Relaxed crystal structures

TlAc2CuSe4 (Cmcm), relaxed in r2SCAN+rVV10:
{"group": "Cmcm", "cell": {"a": 4.374, "b": 14.896, "c": 14.985}, "sites": [["Tl", "4c", 0, 0.1067, 0.25], ["Ac", "8f", 0, 0.3647, 0.0624], ["Cu", "4c", 0, 0.8392, 0.25], ["Se", "8f", 0, 0.2666, 0.6223], ["Se", "4c", 0, 0.4328, 0.25], ["Se", "4a", 0, 0, 0]]}

TlAc2CuSe4 (I-42d), relaxed in r2SCAN+rVV10:
{"group": "I-42d", "cell": {"a": 9.95, "c": 9.066}, "sites": [["Cu", "4a", 0, 0, 0], ["Tl", "4b", 0, 0, 0.5], ["Ac", "8d", 0.1846, 0.25, 0.125], ["Se", "16e", 0.8224, 0.0614, 0.1773]]}

Cs2CuAsSe4 (Fddd), relaxed in r2SCAN+rVV10:
{"group": "Fddd", "origin": 2, "cell": {"a": 6.29, "b": 13.353, "c": 24.562}, "sites": [["Cs", "16g", 0.125, 0.125, 0.4428], ["Cu", "8a", 0.125, 0.125, 0.125], ["As", "8b", 0.125, 0.125, 0.625], ["Se", "32h", 0.1098, 0.2835, 0.9299]]}

LaCuPt2Se4 (P42/mmc), relaxed in r2SCAN+rVV10:
{"group": "P4_2/mmc", "cell": {"a": 7.108, "c": 6.877}, "sites": [["La", "2d", 0, 0.5, 0.5], ["Cu", "2e", 0, 0, 0.25], ["Pt", "4m", 0.2655, 0.5, 0], ["Se", "8n", 0.251, 0.251, 0.25]]}

Cs2CuPaSe4 (Fddd), relaxed in r2SCAN+rVV10:
{"group": "Fddd", "origin": 2, "cell": {"a": 6.212, "b": 14.486, "c": 26.038}, "sites": [["Cs", "16g", 0.125, 0.125, 0.4468], ["Cu", "8a", 0.125, 0.125, 0.125], ["Pa", "8b", 0.125, 0.125, 0.625], ["Se", "32h", 0.1475, 0.2742, 0.9288]]}

Ba2LaCuSe4 (Cmc21), relaxed in r2SCAN+rVV10:
{"group": "Cmc2_1", "cell": {"a": 4.351, "b": 14.744, "c": 14.924}, "sites": [["Ba", "4a", 0, 0.1116, 0.25], ["Ba", "4a", 0, 0.3807, 0.4246], ["La", "4a", 0, 0.3509, 0.0441], ["Cu", "4a", 0, 0.8438, 0.23], ["Se", "4a", 0, 0.274, 0.6131], ["Se", "4a", 0, 0.2621, 0.8604], ["Se", "4a", 0, 0.4393, 0.2213], ["Se", "4a", 0, 0.9666, -0.0309]]}

Ba2BiCuSe4 (Cmc21), relaxed in r2SCAN+rVV10:
{"group": "Cmc2_1", "cell": {"a": 4.31, "b": 14.573, "c": 14.831}, "sites": [["Ba", "4a", 0, 0.1096, 0.25], ["Ba", "4a", 0, 0.3786, 0.4311], ["Bi", "4a", 0, 0.3503, 0.0431], ["Cu", "4a", 0, 0.85, 0.2341], ["Se", "4a", 0, 0.2721, 0.6186], ["Se", "4a", 0, 0.267, 0.8654], ["Se", "4a", 0, 0.4381, 0.2253], ["Se", "4a", 0, 0.9675, -0.0201]]}

Ba2BiCuSe4 (Amm2), relaxed in r2SCAN+rVV10:
{"group": "Amm2", "cell": {"a": 15.246, "b": 4.305, "c": 14.185}, "sites": [["Ba", "2a", 0, 0, 0.108], ["Ba", "2b", 0.5, 0, 0.8975], ["Ba", "4c", 0.3058, 0, 0.6361], ["Bi", "4c", 0.1845, 0, 0.3647], ["Cu", "2a", 0, 0, 0.8434], ["Cu", "2b", 0.5, 0, 0.171], ["Se", "2a", 0, 0, 0.4339], ["Se", "2b", 0.5, 0, 0.5757], ["Se", "4c", 0.123, 0, 0.734], ["Se", "4c", 0.3712, 0, 0.2897], ["Se", "4c", 0.2163, 0, 0.9974]]}

Ba2BiCuSe4 (I-42d), relaxed in r2SCAN+rVV10:
{"group": "I-42d", "cell": {"a": 10.043, "c": 8.752}, "sites": [["Cu", "4a", 0, 0, 0], ["Bi", "4b", 0, 0, 0.5], ["Ba", "8d", 0.1679, 0.25, 0.125], ["Se", "16e", 0.8354, 0.0574, 0.2026]]}

Ra2BiCuSe4 (Cmc21), relaxed in r2SCAN+rVV10:
{"group": "Cmc2_1", "cell": {"a": 4.367, "b": 14.896, "c": 15.016}, "sites": [["Ra", "4a", 0, 0.1083, 0.25], ["Ra", "4a", 0, 0.3806, 0.4343], ["Bi", "4a", 0, 0.3484, 0.0435], ["Cu", "4a", 0, 0.8488, 0.2348], ["Se", "4a", 0, 0.2693, 0.6203], ["Se", "4a", 0, 0.2668, 0.8676], ["Se", "4a", 0, 0.4333, 0.2247], ["Se", "4a", 0, 0.9632, -0.0156]]}

Rb2CuAsSe4 (Fddd), relaxed in r2SCAN+rVV10:
{"group": "Fddd", "origin": 2, "cell": {"a": 6.155, "b": 13.266, "c": 23.002}, "sites": [["Rb", "16g", 0.125, 0.125, 0.4405], ["Cu", "8a", 0.125, 0.125, 0.125], ["As", "8b", 0.125, 0.125, 0.625], ["Se", "32h", 0.108, 0.2792, 0.9337]]}
